Relaxed structures from a DFT study of SiHMe3 adsorbed on bare Ru(0001)

They can include metastable forms and reference structures, such as a clean host or a free molecule. Learned potentials proposed many of the starting structures, and made any amorphous part.

A slab (C3H10Ru64Si), relaxed in r2SCAN+rVV10 with the first 32 atoms held:
78
Lattice="10.788 0 0 -5.394 9.3427 0 0 0 27" pbc="T T F"
Ru 0 1.557 5
Ru 2.697 1.557 5
Ru 5.394 1.557 5
Ru 8.091 1.557 5
Ru -1.349 3.893 5
Ru 1.349 3.893 5
Ru 4.045 3.893 5
Ru 6.743 3.893 5
Ru -2.697 6.229 5
Ru 0 6.229 5
Ru 2.697 6.229 5
Ru 5.394 6.229 5
Ru -4.045 8.564 5
Ru -1.349 8.564 5
Ru 1.349 8.564 5
Ru 4.045 8.564 5
Ru 1.349 0.779 7.126
Ru 4.045 0.779 7.126
Ru 6.743 0.779 7.126
Ru 9.44 0.779 7.126
Ru 0 3.114 7.126
Ru 2.697 3.114 7.126
Ru 5.394 3.114 7.126
Ru 8.091 3.114 7.126
Ru -1.349 5.45 7.126
Ru 1.349 5.45 7.126
Ru 4.045 5.45 7.126
Ru 6.743 5.45 7.126
Ru -2.697 7.786 7.126
Ru 0 7.786 7.126
Ru 2.697 7.786 7.126
Ru 5.394 7.786 7.126
Ru 0.006 1.554 9.229
Ru 8.092 1.552 9.242
Ru -1.339 3.891 9.247
Ru 1.354 3.882 9.247
Ru -2.687 6.22 9.246
Ru 2.707 6.22 9.235
Ru 5.399 6.218 9.243
Ru -4.038 8.557 9.229
Ru -1.347 8.562 9.247
Ru 1.355 8.562 9.234
Ru 4.056 8.56 9.242
Ru 2.703 1.552 9.271
Ru 5.401 1.555 9.255
Ru 4.055 3.885 9.252
Ru 6.75 3.887 9.256
Ru 0.011 6.226 9.253
Ru 6.786 0.777 11.282
Ru 9.427 0.779 11.307
Ru -0.024 3.127 11.287
Ru 5.437 3.136 11.291
Ru 8.1 3.107 11.292
Ru -1.338 5.451 11.292
Ru 1.334 5.472 11.278
Ru 4.075 5.476 11.283
Ru 6.744 5.452 11.292
Ru -2.696 7.75 11.286
Ru 0.017 7.756 11.277
Ru 2.687 7.779 11.292
Ru 5.395 7.765 11.305
Ru 1.346 0.769 11.357
Ru 4.068 0.764 11.371
Ru 2.701 3.135 11.369
H 0.002 0.002 12.368
H 4.989 0.394 13.16
H 2.85 4.112 13.159
Si 2.446 1.404 13.422
C 4.142 0.608 13.87
C 2.618 3.271 13.869
H 1.683 3.579 14.341
H -1.459 8.983 14.33
H 4.615 1.28 14.591
H 3.446 3.341 14.581
C 1.352 0.78 14.828
H 0.358 1.227 14.766
H -4.155 9.039 14.773
H 1.8 1.044 15.791

A slab (C3H10Ru64Si), relaxed in r2SCAN+rVV10 with the first 32 atoms held:
78
Lattice="10.788 0 0 -5.394 9.3427 0 0 0 27" pbc="T T F"
Ru 0 1.557 5
Ru 2.697 1.557 5
Ru 5.394 1.557 5
Ru 8.091 1.557 5
Ru -1.349 3.893 5
Ru 1.349 3.893 5
Ru 4.045 3.893 5
Ru 6.743 3.893 5
Ru -2.697 6.229 5
Ru 0 6.229 5
Ru 2.697 6.229 5
Ru 5.394 6.229 5
Ru -4.045 8.564 5
Ru -1.349 8.564 5
Ru 1.349 8.564 5
Ru 4.045 8.564 5
Ru 1.349 0.779 7.126
Ru 4.045 0.779 7.126
Ru 6.743 0.779 7.126
Ru 9.44 0.779 7.126
Ru 0 3.114 7.126
Ru 2.697 3.114 7.126
Ru 5.394 3.114 7.126
Ru 8.091 3.114 7.126
Ru -1.349 5.45 7.126
Ru 1.349 5.45 7.126
Ru 4.045 5.45 7.126
Ru 6.743 5.45 7.126
Ru -2.697 7.786 7.126
Ru 0 7.786 7.126
Ru 2.697 7.786 7.126
Ru 5.394 7.786 7.126
Ru 0.007 1.553 9.249
Ru 5.4 1.551 9.249
Ru 1.358 3.886 9.241
Ru 4.053 3.886 9.249
Ru 6.752 3.888 9.245
Ru -2.688 6.225 9.25
Ru 0.01 6.224 9.245
Ru 2.704 6.224 9.245
Ru 5.404 6.226 9.248
Ru -1.341 8.559 9.245
Ru 1.357 8.557 9.247
Ru 4.057 8.559 9.242
Ru 2.707 1.552 9.252
Ru 8.102 1.551 9.25
Ru -1.338 3.888 9.252
Ru -4.036 8.558 9.253
Ru 1.348 0.78 11.334
Ru 4.078 0.78 11.294
Ru 6.745 0.771 11.297
Ru 9.423 0.777 11.291
Ru -0.007 3.129 11.291
Ru 2.717 3.134 11.291
Ru 5.395 3.11 11.297
Ru 8.099 3.111 11.296
Ru -1.338 5.446 11.296
Ru 1.352 5.442 11.297
Ru 4.049 5.45 11.297
Ru 6.743 5.447 11.295
Ru -2.683 7.763 11.3
Ru 0.006 7.786 11.297
Ru 2.706 7.786 11.297
Ru 5.386 7.761 11.291
H 1.98 0.956 13.236
H 0.42 0.188 13.86
H -2.248 7.481 13.881
C 1.279 0.817 14.107
H 4.526 0.809 14.373
H 0.933 1.809 14.398
H -3.701 7.011 14.774
C -2.75 7.541 14.86
C 4.052 0.883 15.36
Si -2.975 9.325 15.357
H 3.93 1.944 15.587
H -2.118 6.997 15.566
H 4.746 0.459 16.088
H 1.771 0.066 16.696

A slab (C3H10Ru64Si), relaxed in r2SCAN+rVV10 with the first 32 atoms held:
78
Lattice="10.788 0 0 -5.394 9.3427 0 0 0 27" pbc="T T F"
Ru 0 1.557 5
Ru 2.697 1.557 5
Ru 5.394 1.557 5
Ru 8.091 1.557 5
Ru -1.349 3.893 5
Ru 1.349 3.893 5
Ru 4.045 3.893 5
Ru 6.743 3.893 5
Ru -2.697 6.229 5
Ru 0 6.229 5
Ru 2.697 6.229 5
Ru 5.394 6.229 5
Ru -4.045 8.564 5
Ru -1.349 8.564 5
Ru 1.349 8.564 5
Ru 4.045 8.564 5
Ru 1.349 0.779 7.126
Ru 4.045 0.779 7.126
Ru 6.743 0.779 7.126
Ru 9.44 0.779 7.126
Ru 0 3.114 7.126
Ru 2.697 3.114 7.126
Ru 5.394 3.114 7.126
Ru 8.091 3.114 7.126
Ru -1.349 5.45 7.126
Ru 1.349 5.45 7.126
Ru 4.045 5.45 7.126
Ru 6.743 5.45 7.126
Ru -2.697 7.786 7.126
Ru 0 7.786 7.126
Ru 2.697 7.786 7.126
Ru 5.394 7.786 7.126
Ru 8.096 1.549 9.245
Ru 0 1.558 9.214
Ru 5.406 1.552 9.248
Ru -1.339 3.893 9.245
Ru 1.363 3.882 9.243
Ru 4.054 3.886 9.243
Ru -2.686 6.221 9.248
Ru 0.009 6.231 9.241
Ru 2.709 6.222 9.242
Ru 5.404 6.226 9.243
Ru 1.351 8.556 9.242
Ru 4.062 8.557 9.243
Ru 2.704 1.548 9.251
Ru 6.749 3.89 9.256
Ru -4.035 8.563 9.25
Ru -1.339 8.559 9.259
Ru 6.793 0.771 11.281
Ru 9.42 0.759 11.31
Ru 0.007 3.142 11.311
Ru 2.703 3.144 11.29
Ru 5.414 3.138 11.285
Ru 8.088 3.117 11.29
Ru -1.316 5.411 11.281
Ru 1.35 5.446 11.29
Ru 4.053 5.446 11.294
Ru 6.732 5.422 11.285
Ru 0.046 7.759 11.284
Ru 2.702 7.786 11.29
Ru 5.371 7.766 11.29
Ru 1.366 0.769 11.352
Ru 4.069 0.803 11.362
Ru -2.707 7.755 11.362
H 0.03 1.539 12.343
H 4.988 1.125 13.148
H -2.547 6.81 13.155
Si 2.435 0.161 13.438
C 4.144 0.931 13.87
C -2.795 7.64 13.875
H 3.965 1.907 14.326
H -3.737 7.319 14.326
H 4.616 0.256 14.589
H -1.98 7.558 14.6
H 0.351 0.367 14.784
C 1.348 0.807 14.838
H 1.244 1.892 14.772
H 1.798 0.552 15.803

A slab (C3H10Ru64Si), relaxed in r2SCAN+rVV10 with the first 32 atoms held:
78
Lattice="10.788 0 0 -5.394 9.3427 0 0 0 27" pbc="T T F"
Ru 0 1.557 5
Ru 2.697 1.557 5
Ru 5.394 1.557 5
Ru 8.091 1.557 5
Ru -1.349 3.893 5
Ru 1.349 3.893 5
Ru 4.045 3.893 5
Ru 6.743 3.893 5
Ru -2.697 6.229 5
Ru 0 6.229 5
Ru 2.697 6.229 5
Ru 5.394 6.229 5
Ru -4.045 8.564 5
Ru -1.349 8.564 5
Ru 1.349 8.564 5
Ru 4.045 8.564 5
Ru 1.349 0.779 7.126
Ru 4.045 0.779 7.126
Ru 6.743 0.779 7.126
Ru 9.44 0.779 7.126
Ru 0 3.114 7.126
Ru 2.697 3.114 7.126
Ru 5.394 3.114 7.126
Ru 8.091 3.114 7.126
Ru -1.349 5.45 7.126
Ru 1.349 5.45 7.126
Ru 4.045 5.45 7.126
Ru 6.743 5.45 7.126
Ru -2.697 7.786 7.126
Ru 0 7.786 7.126
Ru 2.697 7.786 7.126
Ru 5.394 7.786 7.126
Ru 0.01 1.554 9.249
Ru 2.706 1.555 9.249
Ru 5.404 1.553 9.246
Ru 8.099 1.554 9.246
Ru -1.338 3.888 9.245
Ru 4.053 3.888 9.242
Ru 6.752 3.887 9.245
Ru 2.707 6.225 9.249
Ru -4.035 8.559 9.245
Ru -1.337 8.558 9.248
Ru 1.357 8.557 9.243
Ru 4.054 8.558 9.249
Ru 1.357 3.887 9.252
Ru -2.687 6.223 9.25
Ru 0.007 6.224 9.253
Ru 5.401 6.222 9.251
Ru 1.355 0.78 11.297
Ru 4.053 0.776 11.297
Ru 6.746 0.771 11.297
Ru 9.441 0.78 11.297
Ru -0.007 3.083 11.294
Ru 2.712 3.089 11.291
Ru 5.395 3.115 11.297
Ru 8.097 3.11 11.297
Ru -1.365 5.448 11.3
Ru 1.359 5.45 11.334
Ru 4.071 5.449 11.291
Ru 6.74 5.443 11.295
Ru -2.691 7.787 11.294
Ru -0.005 7.804 11.29
Ru 2.715 7.802 11.292
Ru 5.396 7.781 11.297
H 1.188 4.807 13.239
H -1.822 5.272 13.838
H 1.368 6.535 13.857
C 1.434 5.475 14.112
H -0.268 2.722 14.408
H 2.456 5.236 14.409
H -1.465 6.787 14.681
C -1.52 5.703 14.806
C 0.013 3.107 15.396
Si 0.106 4.969 15.353
H -2.328 5.48 15.507
H 0.971 2.658 15.664
H -0.737 2.756 16.109
H 0.489 5.511 16.687

A slab (C3H10Ru64Si), relaxed in rev-vdW-DF2 with the first 32 atoms held:
78
Lattice="10.8452 0 0 -5.4226 9.3922 0 0 0 27.1431" pbc="T T F"
Ru 0 1.565 5.026
Ru 2.711 1.565 5.026
Ru 5.423 1.565 5.026
Ru 8.134 1.565 5.026
Ru -1.356 3.914 5.026
Ru 1.356 3.914 5.026
Ru 4.066 3.914 5.026
Ru 6.779 3.914 5.026
Ru -2.711 6.262 5.026
Ru 0 6.262 5.026
Ru 2.711 6.262 5.026
Ru 5.423 6.262 5.026
Ru -4.066 8.609 5.026
Ru -1.356 8.609 5.026
Ru 1.356 8.609 5.026
Ru 4.066 8.609 5.026
Ru 1.356 0.783 7.164
Ru 4.066 0.783 7.164
Ru 6.779 0.783 7.164
Ru 9.49 0.783 7.164
Ru 0 3.131 7.164
Ru 2.711 3.131 7.164
Ru 5.423 3.131 7.164
Ru 8.134 3.131 7.164
Ru -1.356 5.479 7.164
Ru 1.356 5.479 7.164
Ru 4.066 5.479 7.164
Ru 6.779 5.479 7.164
Ru -2.711 7.827 7.164
Ru 0 7.827 7.164
Ru 2.711 7.827 7.164
Ru 5.423 7.827 7.164
Ru 0.008 1.563 9.297
Ru 2.718 1.565 9.296
Ru 5.431 1.562 9.294
Ru 8.14 1.562 9.293
Ru -1.347 3.91 9.29
Ru 1.363 3.908 9.298
Ru 4.073 3.91 9.291
Ru 6.785 3.908 9.294
Ru -2.703 6.257 9.297
Ru 0.005 6.259 9.299
Ru 2.721 6.259 9.297
Ru 5.427 6.257 9.297
Ru -4.06 8.605 9.293
Ru -1.347 8.605 9.296
Ru 1.363 8.604 9.29
Ru 4.073 8.604 9.298
Ru 1.36 0.784 11.358
Ru 4.071 0.783 11.358
Ru 6.781 0.776 11.359
Ru 9.489 0.783 11.357
Ru -0.008 3.107 11.355
Ru 2.724 3.111 11.353
Ru 5.422 3.132 11.359
Ru 8.141 3.132 11.359
Ru -1.377 5.478 11.354
Ru 1.362 5.48 11.391
Ru 4.088 5.478 11.354
Ru 6.781 5.473 11.358
Ru -2.705 7.825 11.357
Ru -0.007 7.844 11.352
Ru 2.724 7.841 11.355
Ru 5.423 7.824 11.358
H 0.819 5.211 13.321
H 2.378 4.995 14.253
C 1.4 5.495 14.252
H 1.531 6.585 14.29
H -0.363 2.75 14.36
H -1.863 5.474 14.393
H 1.026 2.469 15.435
C 0.054 2.979 15.357
C -1.434 5.691 15.387
H -1.34 6.784 15.476
Si 0.221 4.832 15.584
H -0.623 2.541 16.106
H -2.158 5.349 16.141
H 0.818 5.145 16.923

A slab (C3H10Ru64Si), relaxed in vdW-DF2 with the first 32 atoms held:
78
Lattice="11.1785 0 0 -5.5893 9.6809 0 0 0 27.9774" pbc="T T F"
Ru 0 1.613 5.181
Ru 2.795 1.613 5.181
Ru 5.589 1.613 5.181
Ru 8.384 1.613 5.181
Ru -1.398 4.034 5.181
Ru 1.398 4.034 5.181
Ru 4.191 4.034 5.181
Ru 6.987 4.034 5.181
Ru -2.795 6.455 5.181
Ru 0 6.455 5.181
Ru 2.795 6.455 5.181
Ru 5.589 6.455 5.181
Ru -4.191 8.874 5.181
Ru -1.398 8.874 5.181
Ru 1.398 8.874 5.181
Ru 4.191 8.874 5.181
Ru 1.398 0.807 7.384
Ru 4.191 0.807 7.384
Ru 6.987 0.807 7.384
Ru 9.782 0.807 7.384
Ru 0 3.227 7.384
Ru 2.795 3.227 7.384
Ru 5.589 3.227 7.384
Ru 8.384 3.227 7.384
Ru -1.398 5.647 7.384
Ru 1.398 5.647 7.384
Ru 4.191 5.647 7.384
Ru 6.987 5.647 7.384
Ru -2.795 8.068 7.384
Ru 0 8.068 7.384
Ru 2.795 8.068 7.384
Ru 5.589 8.068 7.384
Ru 0.006 1.61 9.581
Ru 2.8 1.611 9.58
Ru 5.595 1.61 9.58
Ru 8.39 1.611 9.58
Ru -1.391 4.03 9.582
Ru 1.404 4.03 9.582
Ru 4.197 4.03 9.58
Ru 6.994 4.03 9.58
Ru -2.789 6.451 9.581
Ru 0.006 6.45 9.581
Ru 2.801 6.451 9.581
Ru 5.595 6.45 9.581
Ru -4.186 8.871 9.581
Ru -1.39 8.87 9.58
Ru 1.403 8.87 9.58
Ru 4.198 8.871 9.581
Ru 1.402 0.804 11.704
Ru 4.194 0.805 11.705
Ru 6.989 0.805 11.705
Ru 9.781 0.804 11.704
Ru 0.002 3.222 11.708
Ru 2.801 3.224 11.704
Ru 5.591 3.227 11.705
Ru 8.383 3.223 11.704
Ru -1.398 5.648 11.708
Ru 1.403 5.648 11.708
Ru 4.197 5.645 11.704
Ru 6.986 5.645 11.704
Ru -2.792 8.069 11.704
Ru 0.002 8.071 11.704
Ru 2.798 8.07 11.704
Ru 5.592 8.066 11.705
H 0.083 3.023 14.524
H -1.619 5.682 14.531
H 1.536 5.825 14.528
C 0.087 3.051 15.621
C -1.593 5.662 15.629
C 1.509 5.811 15.625
H -0.767 2.462 15.966
H 1 2.55 15.955
H -2.482 5.122 15.966
H 2.447 5.364 15.968
H -1.674 6.697 15.976
H 1.487 6.851 15.963
Si 0.002 4.84 16.238
H 0.004 4.837 17.727

A slab (C3H10Ru64Si), relaxed in rev-vdW-DF2 with the first 32 atoms held:
78
Lattice="10.8452 0 0 -5.4226 9.3922 0 0 0 27.1431" pbc="T T F"
Ru 0 1.565 5.026
Ru 2.711 1.565 5.026
Ru 5.423 1.565 5.026
Ru 8.134 1.565 5.026
Ru -1.356 3.914 5.026
Ru 1.356 3.914 5.026
Ru 4.066 3.914 5.026
Ru 6.779 3.914 5.026
Ru -2.711 6.262 5.026
Ru 0 6.262 5.026
Ru 2.711 6.262 5.026
Ru 5.423 6.262 5.026
Ru -4.066 8.609 5.026
Ru -1.356 8.609 5.026
Ru 1.356 8.609 5.026
Ru 4.066 8.609 5.026
Ru 1.356 0.783 7.164
Ru 4.066 0.783 7.164
Ru 6.779 0.783 7.164
Ru 9.49 0.783 7.164
Ru 0 3.131 7.164
Ru 2.711 3.131 7.164
Ru 5.423 3.131 7.164
Ru 8.134 3.131 7.164
Ru -1.356 5.479 7.164
Ru 1.356 5.479 7.164
Ru 4.066 5.479 7.164
Ru 6.779 5.479 7.164
Ru -2.711 7.827 7.164
Ru 0 7.827 7.164
Ru 2.711 7.827 7.164
Ru 5.423 7.827 7.164
Ru 0.004 1.564 9.277
Ru 2.716 1.561 9.319
Ru 5.429 1.564 9.303
Ru 8.133 1.562 9.289
Ru -1.347 3.912 9.294
Ru 1.359 3.903 9.295
Ru 4.075 3.907 9.301
Ru 6.783 3.908 9.303
Ru -2.702 6.256 9.294
Ru 0.009 6.259 9.3
Ru 2.721 6.255 9.283
Ru 5.426 6.252 9.291
Ru -4.06 8.603 9.278
Ru -1.355 8.608 9.296
Ru 1.361 8.609 9.283
Ru 4.076 8.606 9.289
Ru 6.821 0.781 11.343
Ru -0.025 3.144 11.349
Ru 1.343 5.503 11.339
Ru 4.093 5.506 11.345
Ru -2.71 7.792 11.349
Ru 0.018 7.798 11.338
Ru 1.356 0.776 11.415
Ru 4.087 0.77 11.43
Ru 9.476 0.784 11.367
Ru 8.142 3.126 11.353
Ru 2.712 3.15 11.427
Ru 5.463 3.152 11.353
Ru -1.348 5.481 11.353
Ru 6.78 5.481 11.352
Ru 2.7 7.82 11.354
Ru 5.423 7.806 11.365
H 10.843 0 12.433
H 5.017 0.409 13.228
H 2.854 4.12 13.237
Si 2.453 1.402 13.502
C 4.166 0.624 13.946
C 2.609 3.275 13.952
H 1.66 3.584 14.412
H -1.452 9.043 14.42
H 4.642 1.315 14.662
H 3.433 3.348 14.681
H 0.352 1.201 14.849
H -4.171 9.055 14.842
C 1.356 0.755 14.907
H 1.808 1.016 15.879

A slab (C3H10Ru64Si), relaxed in vdW-DF2 with the first 32 atoms held:
78
Lattice="11.1785 0 0 -5.5893 9.6809 0 0 0 27.9774" pbc="T T F"
Ru 0 1.613 5.181
Ru 2.795 1.613 5.181
Ru 5.589 1.613 5.181
Ru 8.384 1.613 5.181
Ru -1.398 4.034 5.181
Ru 1.398 4.034 5.181
Ru 4.191 4.034 5.181
Ru 6.987 4.034 5.181
Ru -2.795 6.455 5.181
Ru 0 6.455 5.181
Ru 2.795 6.455 5.181
Ru 5.589 6.455 5.181
Ru -4.191 8.874 5.181
Ru -1.398 8.874 5.181
Ru 1.398 8.874 5.181
Ru 4.191 8.874 5.181
Ru 1.398 0.807 7.384
Ru 4.191 0.807 7.384
Ru 6.987 0.807 7.384
Ru 9.782 0.807 7.384
Ru 0 3.227 7.384
Ru 2.795 3.227 7.384
Ru 5.589 3.227 7.384
Ru 8.384 3.227 7.384
Ru -1.398 5.647 7.384
Ru 1.398 5.647 7.384
Ru 4.191 5.647 7.384
Ru 6.987 5.647 7.384
Ru -2.795 8.068 7.384
Ru 0 8.068 7.384
Ru 2.795 8.068 7.384
Ru 5.589 8.068 7.384
Ru 0.01 1.606 9.572
Ru 2.789 1.604 9.581
Ru 5.601 1.611 9.589
Ru 8.383 1.611 9.571
Ru -1.389 4.036 9.584
Ru 1.402 4.026 9.575
Ru 4.201 4.034 9.588
Ru 6.992 4.028 9.583
Ru -2.784 6.448 9.584
Ru 5.595 6.443 9.572
Ru 0.008 6.451 9.578
Ru 2.803 6.451 9.574
Ru -4.191 8.874 9.569
Ru -1.394 8.873 9.575
Ru 1.404 8.872 9.576
Ru 4.203 8.873 9.579
Ru 4.207 0.798 11.7
Ru 7.007 0.799 11.703
Ru 9.741 0.82 11.717
Ru -0.009 3.247 11.698
Ru 2.803 3.236 11.705
Ru 5.603 3.229 11.703
Ru 8.393 3.223 11.699
Ru -1.39 5.65 11.705
Ru 1.4 5.652 11.694
Ru 4.201 5.668 11.7
Ru 6.991 5.651 11.7
Ru 5.587 8.017 11.717
Ru -2.781 8.052 11.696
Ru 0.008 8.065 11.694
Ru 2.787 8.063 11.704
Ru 1.467 0.852 11.862
H -5.567 9.678 12.678
Si 1.92 1.197 14.374
H 3.102 3.473 14.478
H 4.352 0.462 14.608
H 1.374 3.636 14.822
H -2.33 8.773 14.83
C 3.389 0.159 15.031
C 2.246 2.992 14.964
H -0.505 1.186 15.09
H 5.771 9.242 15.204
C 0.39 0.622 15.363
H 2.468 2.955 16.038
H 3.449 0.295 16.118
H 0.581 0.778 16.431
